Relaxed point defects in Si3Ge2 (P41212)

Each is one defect in a periodic cell, named by the atoms that it adds and removes. Nearby atoms may have rearranged, and its site needn't be the most stable one. Unless it was free, the lattice is the bulk crystal's, which may come from another functional.

One Si vacancy (Ge24Si35, charge -1, atomic moments summing to 0.5 μB), loosely relaxed in r2SCAN+rVV10:
59
Lattice="0 -8.9525 -5.3174 -8.9525 0 -5.3174 8.9525 8.9525 -5.3174" pbc="T T T"
Ge -0.062 1.551 -13.841
Si -2.756 -2.679 -13.248
Ge 1.402 -0.198 -12.898
Si -0.677 -3.261 -12.276
Si -1.73 1.88 -12.038
Si 3.274 0.592 -11.64
Ge -4.442 -3.189 -11.547
Ge 0.229 -1.386 -11.077
Ge 0.265 7.591 -11.043
Si -1.224 3.88 -10.919
Si 2.649 2.643 -10.659
Si -5.097 -1.219 -10.337
Si 3.882 -1.219 -10.308
Ge -1.385 0.247 -10.258
Ge 7.588 0.258 -10.212
Ge -3.233 -4.403 -9.757
Si 0.624 3.265 -9.62
Si 1.838 -1.831 -9.323
Si 1.849 7.124 -9.295
Ge -4.902 -6.191 -9.131
Si -3.254 -0.639 -9.025
Si 5.715 -0.61 -8.965
Ge 4.25 3.094 -8.906
Ge -0.194 1.384 -8.405
Si 1.181 -3.851 -8.331
Si -7.708 -3.777 -8.321
Si 1.189 5.099 -8.283
Si -2.71 -2.716 -8.043
Si 6.327 6.274 -7.95
Si -3.848 -7.776 -7.652
Si 5.142 1.252 -7.661
Ge 1.432 -0.229 -7.567
Si -3.837 1.18 -7.634
Ge -5.874 -4.79 -7.169
Ge 3.07 4.253 -7.059
Si -0.651 -3.238 -7.02
Si 8.374 5.702 -6.947
Ge 2.753 -4.884 -6.838
Si -1.797 1.798 -6.669
Si -1.832 -7.1 -6.647
Ge -4.274 -3.134 -6.263
Si 3.299 0.633 -6.34
Ge 4.705 5.851 -6.217
Si -5.52 0.844 -6.046
Ge 0.254 -1.385 -5.725
Si -1.285 3.841 -5.651
Si -1.169 -5.065 -5.649
Si 2.615 2.65 -5.312
Si -5.059 -1.224 -4.991
Ge -1.375 0.221 -4.885
Si 0.89 -5.494 -4.566
Ge -3.063 -4.25 -4.413
Ge 5.804 4.655 -4.363
Si 0.561 3.277 -4.334
Si 1.857 -1.687 -3.894
Si -3.22 -0.662 -3.638
Ge 4.133 3.053 -3.461
Ge -0.209 1.423 -3.05
Ge 1.507 -0.036 -2.081

One Si vacancy (Ge24Si35, charge -3, atomic moments summing to 0.5 μB), loosely relaxed in r2SCAN+rVV10:
59
Lattice="0 -8.9525 -5.3174 -8.9525 0 -5.3174 8.9525 8.9525 -5.3174" pbc="T T T"
Ge -0.096 1.546 -13.791
Si -2.725 -2.672 -13.253
Ge 1.399 -0.196 -12.892
Si -0.654 -3.268 -12.279
Si -1.755 1.847 -12.003
Ge -4.419 -3.215 -11.58
Si 3.28 0.618 -11.638
Ge 0.238 -1.391 -11.071
Ge 0.269 7.587 -11.062
Si -1.222 3.877 -10.939
Si 2.651 2.666 -10.637
Si -5.1 -1.256 -10.345
Si 3.876 -1.203 -10.301
Ge -1.398 0.224 -10.24
Ge 7.603 0.262 -10.205
Ge -3.238 -4.385 -9.726
Si 0.619 3.266 -9.615
Si 1.836 -1.85 -9.315
Si 1.87 7.146 -9.316
Ge -5.022 -6.087 -9.104
Si -3.268 -0.648 -9.006
Si 5.728 -0.61 -8.973
Ge 4.268 3.105 -8.894
Ge -0.221 1.393 -8.391
Si -7.723 -3.851 -8.328
Si 1.244 -3.886 -8.301
Si 1.209 5.116 -8.298
Si -2.694 -2.712 -8.02
Si 6.314 6.314 -7.965
Si -3.862 -7.677 -7.659
Si -3.888 1.173 -7.651
Si 5.129 1.238 -7.655
Ge 1.41 -0.235 -7.573
Ge -5.845 -4.734 -7.105
Ge 3.077 4.258 -7.058
Si -0.627 -3.284 -7.01
Si 8.37 5.703 -6.969
Ge 2.827 -5.007 -6.832
Si -1.843 1.805 -6.666
Si -1.821 -7.086 -6.632
Si 3.283 0.61 -6.338
Ge -4.266 -3.074 -6.226
Ge 4.709 5.871 -6.22
Si -5.657 0.944 -6.122
Ge 0.231 -1.408 -5.741
Si -1.101 -5.093 -5.58
Si -1.289 3.844 -5.638
Si 2.627 2.641 -5.324
Si -5.072 -1.12 -5.053
Ge -1.392 0.223 -4.89
Si 0.996 -5.644 -4.535
Ge -3.04 -4.239 -4.423
Ge 5.831 4.673 -4.379
Si 0.573 3.27 -4.331
Si 1.831 -1.771 -3.939
Si -3.264 -0.599 -3.637
Ge 4.163 3.081 -3.508
Ge -0.205 1.402 -3.053
Ge 1.518 -0.108 -2.163

One interstitial Ge atom (Ge25Si36, charge +4), relaxed in r2SCAN+rVV10:
61
Lattice="0 -8.9525 -5.3174 -8.9525 0 -5.3174 8.9525 8.9525 -5.3174" pbc="T T T"
Ge -0.262 1.395 -13.701
Si -2.657 -2.626 -13.298
Ge 1.35 -0.218 -12.876
Si -0.621 -3.245 -12.312
Si -1.853 1.84 -11.969
Si 3.21 0.624 -11.652
Ge -4.26 -3.065 -11.57
Ge 0.215 -1.408 -11.057
Ge 0.228 7.537 -11.015
Si -1.236 3.843 -10.94
Si -6.384 -6.272 -10.683
Si 2.641 2.646 -10.601
Si -5.105 -1.2 -10.307
Si 3.857 -1.197 -10.338
Ge -1.407 0.224 -10.264
Ge 7.542 0.199 -10.223
Ge -3.064 -4.208 -9.756
Si 0.611 3.288 -9.63
Si 1.826 -1.839 -9.339
Si 1.819 7.133 -9.275
Si -3.238 -0.663 -9.011
Si 5.676 -0.608 -8.993
Ge -4.76 -5.772 -8.896
Ge 4.241 3.083 -8.869
Ge -0.14 1.34 -8.487
Si -7.733 -3.877 -8.321
Si 1.218 -3.858 -8.333
Si 1.227 5.094 -8.285
Si -2.631 -2.658 -7.975
Si 6.337 6.227 -7.95
Si -3.84 1.228 -7.769
Si 5.09 1.223 -7.664
Si -3.862 -7.743 -7.575
Ge 1.446 -0.252 -7.571
Ge 3.068 -4.669 -7.072
Ge 3.077 4.259 -7.052
Si -0.612 -3.313 -6.991
Ge -5.938 -4.629 -6.937
Si 8.37 5.662 -6.929
Si -1.71 1.84 -6.715
Si -1.822 -7.113 -6.632
Si -5.742 0.609 -6.368
Si 3.275 0.624 -6.329
Ge -4.211 -3.079 -6.23
Ge 4.701 5.856 -6.222
Ge 0.285 -1.478 -5.802
Si -1.195 3.879 -5.655
Si -1.232 -5.091 -5.621
Si 2.644 2.643 -5.335
Ge -3.631 1.431 -5.101
Si -5.106 -1.221 -4.98
Ge -1.27 0.194 -4.861
Ge -3.097 -4.269 -4.401
Ge 5.883 4.727 -4.394
Si 0.572 -5.711 -4.283
Si 0.629 3.261 -4.33
Si 1.816 -1.856 -4.001
Si -3.238 -0.668 -3.599
Ge 4.239 3.135 -3.588
Ge -0.199 1.459 -3.034
Ge 1.33 -0.269 -2.267

One interstitial Ge atom (Ge25Si36, charge -2), loosely relaxed in r2SCAN+rVV10:
61
Lattice="0 -8.9525 -5.3174 -8.9525 0 -5.3174 8.9525 8.9525 -5.3174" pbc="T T T"
Ge -0.273 1.376 -13.78
Si -2.696 -2.691 -13.331
Ge 1.588 -0.037 -13.195
Si -0.67 -3.274 -12.287
Si -1.84 1.734 -11.986
Si 3.357 0.64 -11.74
Ge -4.287 -3.104 -11.56
Ge 0.186 7.499 -11.06
Si -1.247 3.756 -10.957
Ge 0.933 0.273 -10.79
Si 2.623 2.629 -10.671
Si -6.36 -6.335 -10.599
Si 3.786 -1.256 -10.436
Si -5.17 -1.248 -10.313
Ge 7.503 0.181 -10.272
Ge -0.546 -2.062 -10.227
Ge -1.58 0.223 -10.16
Ge -3.103 -4.256 -9.739
Si 0.592 3.191 -9.641
Si 1.726 -1.742 -9.377
Si 1.795 7.053 -9.321
Si 5.622 -0.67 -9.051
Ge -4.728 -5.872 -8.904
Si -3.428 -0.627 -8.894
Ge 4.231 3.018 -8.92
Si -7.766 -3.887 -8.277
Si 1.23 -3.842 -8.336
Ge -0.357 1.4 -8.337
Si 1.163 5.052 -8.283
Si -2.606 -2.652 -8.037
Si 6.279 6.247 -7.985
Si -3.79 -7.7 -7.722
Si 5.059 1.153 -7.678
Si -3.968 1.186 -7.579
Ge 1.301 -0.251 -7.54
Ge -5.882 -4.7 -7.052
Ge 3.061 4.201 -7.097
Ge 3.03 -4.741 -7.041
Si -0.621 -3.31 -6.996
Si 8.299 5.616 -6.951
Si -1.793 -7.133 -6.682
Si -1.936 1.766 -6.568
Ge -4.227 -3.099 -6.273
Si -5.775 0.573 -6.268
Si 3.209 0.583 -6.346
Ge 4.688 5.792 -6.238
Si -1.233 -5.109 -5.659
Ge 0.167 -1.456 -5.721
Si -1.276 3.811 -5.674
Si 2.615 2.628 -5.331
Si -5.125 -1.279 -5.005
Ge -1.442 0.161 -4.879
Ge -3.103 -4.299 -4.424
Ge 5.844 4.611 -4.411
Si 0.561 -5.683 -4.307
Si 0.583 3.263 -4.331
Si 1.766 -1.879 -3.991
Si -3.299 -0.66 -3.654
Ge 4.193 3.032 -3.547
Ge -0.209 1.369 -3.101
Ge 1.367 -0.277 -2.245

One interstitial Ge atom (Ge25Si36, charge -4), loosely relaxed in r2SCAN+rVV10:
61
Lattice="0 -8.9525 -5.3174 -8.9525 0 -5.3174 8.9525 8.9525 -5.3174" pbc="T T T"
Ge -0.221 1.434 -13.735
Si -2.632 -2.604 -13.311
Ge 1.393 -0.17 -12.867
Si -0.637 -3.247 -12.262
Si -1.815 1.844 -11.971
Si 3.275 0.669 -11.674
Ge -4.251 -3.049 -11.574
Ge 0.204 -1.358 -11.081
Ge 0.229 7.577 -11.032
Si -1.227 3.874 -10.938
Si -6.411 -6.311 -10.751
Si 2.622 2.655 -10.632
Si -5.111 -1.179 -10.368
Si 3.858 -1.16 -10.357
Ge 7.555 0.297 -10.281
Ge -1.409 0.248 -10.212
Ge -3.097 -4.201 -9.707
Si 0.6 3.271 -9.592
Si 1.831 -1.784 -9.361
Si 1.814 7.155 -9.277
Si -3.293 -0.598 -9.009
Si 5.716 -0.581 -9.034
Ge -4.749 -5.858 -8.941
Ge 4.258 3.118 -8.92
Si 1.225 -3.886 -8.492
Si -7.75 -3.823 -8.27
Ge -0.272 1.422 -8.349
Si 1.186 5.128 -8.277
Si 6.335 6.332 -7.997
Si -2.63 -2.549 -7.905
Si -3.806 -7.655 -7.681
Si 5.108 1.247 -7.692
Ge 1.403 -0.201 -7.609
Si -3.851 1.223 -7.641
Ge -5.885 -4.688 -7.066
Ge 3.042 -4.647 -7.106
Si -0.522 -3.322 -7.07
Ge 3.077 4.271 -7.069
Si 8.333 5.71 -6.942
Si -1.71 -7.077 -6.782
Si -1.849 1.732 -6.537
Si 3.269 0.647 -6.379
Si -5.62 0.537 -6.263
Ge 4.716 5.904 -6.252
Ge -4.279 -3.031 -6.217
Ge -2.013 -0.691 -5.879
Ge 0.294 -1.473 -5.807
Si -1.209 -5.081 -5.676
Si -1.281 3.828 -5.639
Si 2.644 2.642 -5.331
Si -5.035 -1.205 -4.838
Ge -3.054 -4.203 -4.428
Ge 5.856 4.717 -4.395
Si 0.611 -5.63 -4.303
Si 0.571 3.111 -4.349
Si 1.818 -1.802 -4.008
Ge -1.343 1.336 -4.028
Si -3.085 -0.55 -3.658
Ge 4.224 3.073 -3.572
Ge 1.482 -0.271 -2.211
Ge 0.672 2.034 -2.139

One interstitial Ge atom (Ge25Si36, charge +1, atomic moments summing to 0.4 μB), loosely relaxed in r2SCAN+rVV10:
61
Lattice="0 -8.9525 -5.3174 -8.9525 0 -5.3174 8.9525 8.9525 -5.3174" pbc="T T T"
Ge -0.203 1.362 -13.719
Si -2.645 -2.669 -13.313
Ge 1.407 -0.256 -12.897
Si -0.612 -3.281 -12.311
Si -1.8 1.796 -11.987
Si 3.264 0.599 -11.675
Ge -4.23 -3.116 -11.564
Ge 0.232 -1.422 -11.08
Ge 0.25 7.565 -11.056
Si -1.246 3.802 -10.936
Si -6.289 -6.325 -10.653
Si 2.635 2.62 -10.652
Si -5.061 -1.24 -10.362
Si 3.873 -1.212 -10.336
Ge -1.383 0.197 -10.243
Ge 7.558 0.218 -10.236
Ge -3.06 -4.265 -9.725
Ge 5.828 4.649 -9.711
Si 0.609 3.262 -9.65
Si 1.85 -1.86 -9.367
Si 1.844 7.103 -9.316
Si -3.244 -0.629 -9.008
Si 5.708 -0.638 -9.002
Ge -4.69 -5.877 -8.916
Ge 4.213 3.022 -8.883
Ge -0.23 1.408 -8.428
Si -7.712 -3.899 -8.276
Si 1.254 -3.865 -8.321
Si 1.214 5.08 -8.322
Si -2.625 -2.646 -7.982
Si 6.228 6.298 -7.895
Ge 1.516 -0.132 -7.753
Si -3.849 -7.726 -7.659
Si -3.849 1.19 -7.673
Si 5.132 1.196 -7.669
Ge 3.097 -4.724 -7.072
Ge 3.048 4.209 -7.073
Ge -5.811 -4.718 -7.048
Si -0.561 -3.225 -7.001
Si 8.324 5.658 -6.868
Si -1.824 1.829 -6.672
Si -1.824 -7.126 -6.647
Si 3.3 0.607 -6.352
Si -5.668 0.595 -6.339
Ge -4.22 -3.073 -6.232
Ge 4.63 5.822 -6.188
Ge 0.369 -1.207 -5.903
Si -1.206 3.848 -5.654
Si -1.183 -5.07 -5.622
Si 2.636 2.615 -5.324
Si -5.081 -1.224 -4.998
Ge -1.373 0.25 -4.914
Ge 5.847 4.662 -4.399
Si 0.646 -5.736 -4.299
Si 0.617 3.247 -4.315
Ge -0.743 -2.742 -4.176
Si 1.85 -1.8 -4.007
Si -3.248 -0.61 -3.667
Ge 4.236 3.039 -3.576
Ge -0.213 1.401 -3.062
Ge 1.404 -0.228 -2.253

One interstitial Ge atom (Ge25Si36, charge +3, atomic moments summing to 0.6 μB), relaxed in r2SCAN+rVV10:
61
Lattice="0 -8.9525 -5.3174 -8.9525 0 -5.3174 8.9525 8.9525 -5.3174" pbc="T T T"
Ge -0.249 1.39 -13.7
Si -2.651 -2.634 -13.3
Ge 1.366 -0.224 -12.878
Si -0.616 -3.253 -12.306
Si -1.843 1.833 -11.968
Ge -4.256 -3.074 -11.573
Si 3.214 0.618 -11.636
Ge 0.23 -1.415 -11.057
Ge 0.223 7.542 -11.029
Si -1.235 3.847 -10.947
Si -6.366 -6.275 -10.664
Si 2.641 2.647 -10.605
Si -5.096 -1.211 -10.324
Si 3.862 -1.204 -10.323
Ge -1.394 0.212 -10.267
Ge 7.549 0.208 -10.221
Ge -3.077 -4.225 -9.748
Si 0.609 3.284 -9.63
Si 1.835 -1.847 -9.332
Si 1.82 7.133 -9.291
Si -3.231 -0.664 -9.026
Si 5.688 -0.611 -8.989
Ge 4.248 3.082 -8.875
Ge -4.784 -5.758 -8.827
Ge -0.147 1.348 -8.484
Si -7.748 -3.864 -8.309
Si 1.22 -3.866 -8.323
Si 1.226 5.093 -8.292
Si -2.633 -2.659 -7.977
Si 6.31 6.245 -7.948
Si -3.836 1.214 -7.776
Si 5.097 1.22 -7.664
Si -3.874 -7.718 -7.572
Ge 1.438 -0.252 -7.578
Ge 3.076 -4.684 -7.07
Ge 3.079 4.255 -7.061
Si -0.612 -3.309 -6.988
Ge -5.951 -4.611 -6.929
Si 8.348 5.674 -6.943
Si -1.716 1.829 -6.731
Si -1.822 -7.114 -6.627
Si -5.732 0.613 -6.381
Si 3.275 0.617 -6.338
Ge -4.217 -3.065 -6.224
Ge 4.686 5.865 -6.222
Ge 0.284 -1.473 -5.793
Si -1.202 3.866 -5.655
Si -1.23 -5.091 -5.621
Si 2.644 2.64 -5.34
Ge -3.635 1.474 -5.088
Si -5.099 -1.209 -4.987
Ge -1.286 0.182 -4.873
Ge -3.094 -4.26 -4.402
Ge 5.875 4.721 -4.403
Si 0.579 -5.706 -4.28
Si 0.626 3.253 -4.328
Si 1.832 -1.854 -4.006
Si -3.25 -0.647 -3.596
Ge 4.239 3.122 -3.592
Ge -0.21 1.444 -3.042
Ge 1.335 -0.269 -2.269

One interstitial Ge atom (Ge25Si36, charge -1, atomic moments summing to 0.4 μB), loosely relaxed in r2SCAN+rVV10:
61
Lattice="0 -8.9525 -5.3174 -8.9525 0 -5.3174 8.9525 8.9525 -5.3174" pbc="T T T"
Ge -0.255 1.393 -13.766
Si -2.701 -2.673 -13.321
Ge 1.561 -0.082 -13.164
Si -0.676 -3.276 -12.287
Si -1.852 1.766 -11.996
Si 3.362 0.652 -11.763
Ge -4.296 -3.098 -11.564
Ge 0.185 7.512 -11.072
Si -1.253 3.79 -10.957
Ge 0.93 0.04 -10.788
Si 2.595 2.604 -10.669
Si -6.361 -6.33 -10.615
Si 3.804 -1.231 -10.414
Si -5.163 -1.244 -10.314
Ge 7.519 0.196 -10.259
Ge -0.573 -2.123 -10.181
Ge -1.555 0.235 -10.172
Ge -3.112 -4.266 -9.75
Si 0.576 3.223 -9.612
Si 1.801 7.06 -9.353
Si 1.772 -1.785 -9.307
Si 5.642 -0.648 -9.039
Ge -4.735 -5.877 -8.905
Si -3.402 -0.629 -8.913
Ge 4.202 3.031 -8.913
Si -7.764 -3.885 -8.285
Si 1.194 -3.871 -8.323
Ge -0.32 1.388 -8.339
Si 1.172 5.082 -8.277
Si -2.621 -2.665 -8.039
Si 6.271 6.25 -7.99
Si -3.776 -7.703 -7.727
Si 5.053 1.171 -7.681
Si -3.955 1.195 -7.601
Ge 1.322 -0.251 -7.517
Ge -5.891 -4.714 -7.058
Ge 3.033 -4.737 -7.054
Ge 3.055 4.216 -7.086
Si -0.641 -3.305 -6.98
Si 8.3 5.633 -6.966
Si -1.787 -7.13 -6.677
Si -1.922 1.757 -6.593
Ge -4.245 -3.101 -6.281
Si -5.764 0.581 -6.281
Si 3.221 0.594 -6.331
Ge 4.679 5.816 -6.245
Ge 0.172 -1.455 -5.716
Si -1.285 3.801 -5.691
Si -1.248 -5.107 -5.647
Si 2.613 2.636 -5.33
Si -5.116 -1.27 -5.015
Ge -1.433 0.165 -4.887
Ge -3.13 -4.294 -4.43
Ge 5.834 4.645 -4.412
Si 0.563 -5.677 -4.316
Si 0.572 3.255 -4.346
Si 1.777 -1.872 -3.985
Si -3.291 -0.66 -3.664
Ge 4.2 3.046 -3.56
Ge -0.209 1.374 -3.103
Ge 1.371 -0.265 -2.25

One interstitial Ge atom (Ge25Si36, charge -3, atomic moments summing to 0.4 μB), loosely relaxed in r2SCAN+rVV10:
61
Lattice="0 -8.9525 -5.3174 -8.9525 0 -5.3174 8.9525 8.9525 -5.3174" pbc="T T T"
Ge -0.205 1.425 -13.72
Si -2.615 -2.625 -13.317
Ge 1.415 -0.191 -12.872
Si -0.621 -3.276 -12.272
Si -1.815 1.839 -11.973
Si 3.309 0.653 -11.683
Ge -4.246 -3.058 -11.58
Ge 0.218 -1.379 -11.086
Ge 0.235 7.565 -11.035
Si -1.219 3.867 -10.946
Si -6.422 -6.311 -10.759
Si 2.649 2.64 -10.639
Si -5.105 -1.188 -10.369
Si 3.872 -1.166 -10.347
Ge 7.568 0.27 -10.251
Ge -1.403 0.231 -10.229
Ge -3.105 -4.183 -9.698
Si 0.614 3.257 -9.616
Si 1.839 -1.779 -9.361
Si 1.814 7.138 -9.281
Ge -4.766 -5.837 -8.951
Si -3.292 -0.595 -9.021
Si 5.722 -0.592 -9.016
Ge 4.265 3.11 -8.914
Si 1.232 -3.862 -8.459
Ge -0.258 1.414 -8.376
Si -7.746 -3.827 -8.271
Si 1.194 5.11 -8.295
Si 6.333 6.331 -7.98
Si -2.625 -2.53 -7.894
Si -3.788 -7.636 -7.725
Si -3.872 1.229 -7.667
Si 5.108 1.24 -7.686
Ge 1.4 -0.206 -7.604
Ge -5.877 -4.683 -7.061
Ge 3.049 -4.653 -7.106
Si -0.529 -3.306 -7.052
Ge 3.08 4.268 -7.074
Si 8.337 5.705 -6.947
Si -1.736 -7.072 -6.698
Si -1.857 1.752 -6.6
Si 3.265 0.639 -6.376
Si -5.63 0.548 -6.276
Ge -4.273 -3.031 -6.216
Ge 4.713 5.899 -6.248
Ge -1.993 -0.625 -5.851
Ge 0.293 -1.459 -5.789
Si -1.213 -5.056 -5.647
Si -1.289 3.811 -5.606
Si 2.644 2.644 -5.345
Si -5.055 -1.205 -4.864
Ge -3.065 -4.198 -4.411
Ge 5.864 4.709 -4.407
Si 0.611 -5.635 -4.292
Si 0.595 3.167 -4.337
Si 1.828 -1.813 -4.006
Ge -1.446 1.439 -4.003
Si -3.125 -0.576 -3.668
Ge 4.221 3.084 -3.586
Ge 1.476 -0.281 -2.215
Ge 0.604 1.999 -2.171

One interstitial Si atom (Ge24Si37, charge -2), loosely relaxed in r2SCAN+rVV10:
61
Lattice="0 -8.9525 -5.3174 -8.9525 0 -5.3174 8.9525 8.9525 -5.3174" pbc="T T T"
Ge -0.299 1.368 -13.769
Ge 1.737 0.121 -13.391
Si -2.697 -2.684 -13.305
Si -0.665 -3.236 -12.236
Si -1.827 1.717 -11.954
Si 3.342 0.635 -11.685
Ge -4.301 -3.124 -11.552
Ge 0.189 7.489 -11.054
Ge 0.921 0.361 -10.91
Si -1.243 3.754 -10.945
Si 2.609 2.655 -10.66
Si -6.375 -6.366 -10.582
Si 3.77 -1.274 -10.418
Si -0.462 -1.962 -10.289
Si -5.181 -1.262 -10.314
Ge 7.494 0.164 -10.271
Ge -1.591 0.181 -10.143
Ge -3.109 -4.279 -9.739
Si 0.588 3.21 -9.615
Si 1.696 -1.767 -9.388
Si 1.795 7.05 -9.307
Si 5.611 -0.673 -9.037
Ge -4.737 -5.888 -8.898
Si -3.444 -0.642 -8.886
Ge 4.232 3.021 -8.908
Ge -0.344 1.379 -8.353
Si -7.776 -3.892 -8.284
Si 1.233 -3.855 -8.326
Si 1.159 5.067 -8.243
Si -2.582 -2.661 -8.067
Si 6.277 6.248 -7.982
Si -3.809 -7.712 -7.698
Si 5.065 1.156 -7.664
Ge 1.306 -0.263 -7.555
Si -3.966 1.186 -7.579
Ge -5.887 -4.695 -7.057
Ge 3.064 4.199 -7.081
Ge 3.02 -4.765 -7.031
Si -0.618 -3.32 -7
Si 8.296 5.611 -6.948
Si -1.799 -7.143 -6.677
Si -1.925 1.772 -6.587
Si 3.208 0.572 -6.35
Ge -4.213 -3.102 -6.294
Si -5.773 0.562 -6.266
Ge 4.694 5.788 -6.222
Si -1.243 -5.114 -5.661
Ge 0.157 -1.454 -5.733
Si -1.271 3.816 -5.666
Si 2.614 2.615 -5.326
Si -5.124 -1.297 -5.011
Ge -1.449 0.167 -4.884
Ge -3.108 -4.296 -4.425
Ge 5.857 4.615 -4.391
Si 0.544 -5.691 -4.305
Si 0.582 3.255 -4.321
Si 1.751 -1.882 -3.997
Si -3.31 -0.658 -3.652
Ge 4.195 3.029 -3.545
Ge -0.216 1.362 -3.096
Ge 1.362 -0.284 -2.243

One interstitial Si atom (Ge24Si37, charge -4), loosely relaxed in r2SCAN+rVV10:
61
Lattice="0 -8.9525 -5.3174 -8.9525 0 -5.3174 8.9525 8.9525 -5.3174" pbc="T T T"
Ge -0.23 1.403 -13.711
Si -2.591 -2.612 -13.164
Ge 1.579 -0.098 -13.08
Si -0.519 -3.159 -12.228
Si -1.828 1.862 -11.969
Si 3.299 0.599 -11.629
Ge -4.332 -3.121 -11.544
Ge 0.501 -1.216 -11.142
Ge 0.252 7.542 -11.065
Si -1.237 3.872 -10.936
Si -6.397 -6.391 -10.613
Si -1.975 -2.014 -10.576
Si 2.635 2.61 -10.619
Si -5.124 -1.244 -10.26
Si 3.878 -1.24 -10.314
Ge 7.571 0.197 -10.217
Ge -1.408 0.362 -10.191
Ge -3.17 -4.375 -9.714
Si 0.618 3.274 -9.632
Si 1.88 7.097 -9.366
Si 1.862 -1.834 -9.315
Si 5.719 -0.662 -8.958
Si -3.318 -0.534 -8.951
Ge -4.796 -5.984 -8.877
Ge 4.244 3.029 -8.877
Ge -0.172 1.43 -8.362
Si -7.772 -3.868 -8.289
Si 1.182 -3.857 -8.326
Si 1.251 5.116 -8.323
Si -2.61 -2.63 -8.154
Si 6.307 6.274 -7.99
Si -3.836 -7.77 -7.643
Ge 1.395 -0.258 -7.559
Si 5.101 1.166 -7.634
Si -3.892 1.282 -7.602
Ge 3.098 4.249 -7.077
Ge 2.971 -4.763 -7.042
Ge -5.896 -4.721 -7.049
Si -0.668 -3.285 -7.026
Si 8.323 5.687 -6.958
Si -1.806 -7.153 -6.647
Si -1.823 1.858 -6.642
Ge -4.203 -3.097 -6.308
Si -5.708 0.593 -6.308
Si 3.257 0.582 -6.307
Ge 4.734 5.842 -6.226
Ge 0.164 -1.426 -5.752
Si -1.255 -5.092 -5.653
Si -1.219 3.915 -5.661
Si 2.651 2.641 -5.326
Si -5.073 -1.256 -5.047
Ge -1.432 0.226 -4.912
Ge -3.118 -4.265 -4.417
Si 0.558 -5.683 -4.308
Si 0.6 3.267 -4.341
Ge 5.905 4.75 -4.346
Si 1.758 -1.857 -4.005
Si -3.273 -0.644 -3.673
Ge 4.227 3.118 -3.566
Ge -0.214 1.398 -3.083
Ge 1.399 -0.247 -2.267

One interstitial Si atom (Ge24Si37, charge -1, atomic moments summing to 0.4 μB), loosely relaxed in r2SCAN+rVV10:
61
Lattice="0 -8.9525 -5.3174 -8.9525 0 -5.3174 8.9525 8.9525 -5.3174" pbc="T T T"
Ge -0.259 1.387 -13.771
Si -2.695 -2.666 -13.306
Ge 1.589 -0.067 -13.204
Si -0.667 -3.239 -12.24
Si -1.842 1.744 -11.983
Si 3.355 0.656 -11.749
Ge -4.296 -3.101 -11.558
Ge 0.181 7.503 -11.072
Si -1.251 3.778 -10.951
Ge 0.911 0.051 -10.835
Si 2.597 2.622 -10.665
Si -6.361 -6.329 -10.611
Si 3.781 -1.237 -10.411
Si -5.173 -1.249 -10.314
Ge 7.511 0.185 -10.261
Si -0.528 -2.07 -10.208
Ge -1.565 0.187 -10.17
Ge -3.106 -4.272 -9.754
Si 0.575 3.224 -9.6
Si 1.804 7.046 -9.359
Si 1.728 -1.795 -9.324
Si 5.628 -0.651 -9.038
Ge -4.733 -5.874 -8.902
Si -3.422 -0.63 -8.905
Ge 4.208 3.037 -8.911
Ge -0.324 1.372 -8.353
Si -7.765 -3.887 -8.282
Si 1.195 -3.874 -8.322
Si 1.167 5.088 -8.252
Si -2.581 -2.657 -8.076
Si 6.271 6.253 -7.988
Si -3.782 -7.702 -7.719
Si 5.056 1.173 -7.68
Si -3.958 1.199 -7.595
Ge 1.314 -0.26 -7.523
Ge -5.882 -4.7 -7.056
Ge 3.034 -4.739 -7.052
Ge 3.061 4.216 -7.08
Si -0.632 -3.309 -6.979
Si 8.297 5.622 -6.964
Si -1.789 -7.132 -6.674
Si -1.916 1.763 -6.601
Ge -4.219 -3.088 -6.302
Si -5.768 0.583 -6.277
Si 3.218 0.589 -6.338
Ge 4.683 5.817 -6.234
Ge 0.166 -1.453 -5.715
Si -1.275 3.807 -5.688
Si -1.248 -5.108 -5.646
Si 2.614 2.631 -5.329
Si -5.113 -1.274 -5.022
Ge -1.441 0.168 -4.889
Ge -3.128 -4.285 -4.434
Ge 5.844 4.643 -4.399
Si 0.562 -5.677 -4.314
Si 0.574 3.25 -4.34
Si 1.768 -1.873 -3.985
Si -3.297 -0.657 -3.661
Ge 4.198 3.046 -3.559
Ge -0.215 1.37 -3.101
Ge 1.367 -0.268 -2.248

Ge in place of one Si atom (Ge25Si35, charge -2), loosely relaxed in r2SCAN+rVV10:
60
Lattice="0 -8.9525 -5.3174 -8.9525 0 -5.3174 8.9525 8.9525 -5.3174" pbc="T T T"
Ge -0.215 1.406 -13.678
Si -2.657 -2.652 -13.283
Ge 1.414 -0.206 -12.867
Si -0.619 -3.268 -12.278
Si -1.835 1.821 -11.945
Si 3.3 0.621 -11.653
Ge -4.246 -3.122 -11.534
Ge 0.209 -1.372 -11.07
Ge 0.244 7.547 -11.043
Si -1.222 3.85 -10.943
Si 2.648 2.652 -10.651
Si -5.095 -1.238 -10.334
Si 3.869 -1.208 -10.321
Ge -1.423 0.221 -10.202
Ge 7.59 0.226 -10.204
Ge -3.144 -4.345 -9.68
Si 0.622 3.257 -9.622
Si 1.808 -1.783 -9.343
Si 1.837 7.134 -9.288
Ge -4.874 -6.045 -9.085
Si -3.284 -0.628 -8.971
Si 5.71 -0.616 -8.989
Ge 4.251 3.096 -8.902
Si 1.201 -3.809 -8.383
Ge -0.235 1.405 -8.374
Si 1.214 5.101 -8.295
Si -7.699 -3.874 -8.24
Si -2.675 -2.673 -7.985
Si 6.317 6.323 -7.97
Si 5.093 1.222 -7.666
Si -3.814 -7.673 -7.639
Ge 1.382 -0.229 -7.561
Si -3.892 1.212 -7.641
Ge -5.782 -4.772 -7.12
Ge 3.026 -4.651 -7.123
Ge 3.084 4.25 -7.065
Si -0.626 -3.292 -6.998
Si 8.349 5.682 -6.953
Si -1.782 -7.129 -6.614
Si -1.846 1.805 -6.632
Si -5.703 0.619 -6.292
Si 3.261 0.604 -6.341
Ge -4.282 -3.056 -6.231
Ge 4.711 5.866 -6.229
Ge 1.737 -6.448 -6.116
Ge 0.182 -1.412 -5.761
Si -1.226 -5.09 -5.597
Si -1.252 3.851 -5.635
Si 2.632 2.643 -5.339
Si -5.071 -1.189 -4.959
Ge -1.35 0.257 -4.854
Ge -3.101 -4.212 -4.42
Ge 5.863 4.687 -4.394
Si 0.6 3.262 -4.331
Si 0.589 -5.65 -4.223
Si 1.811 -1.902 -4.055
Si -3.228 -0.578 -3.631
Ge 4.22 3.077 -3.577
Ge -0.099 1.431 -2.962
Ge 1.463 -0.337 -2.282
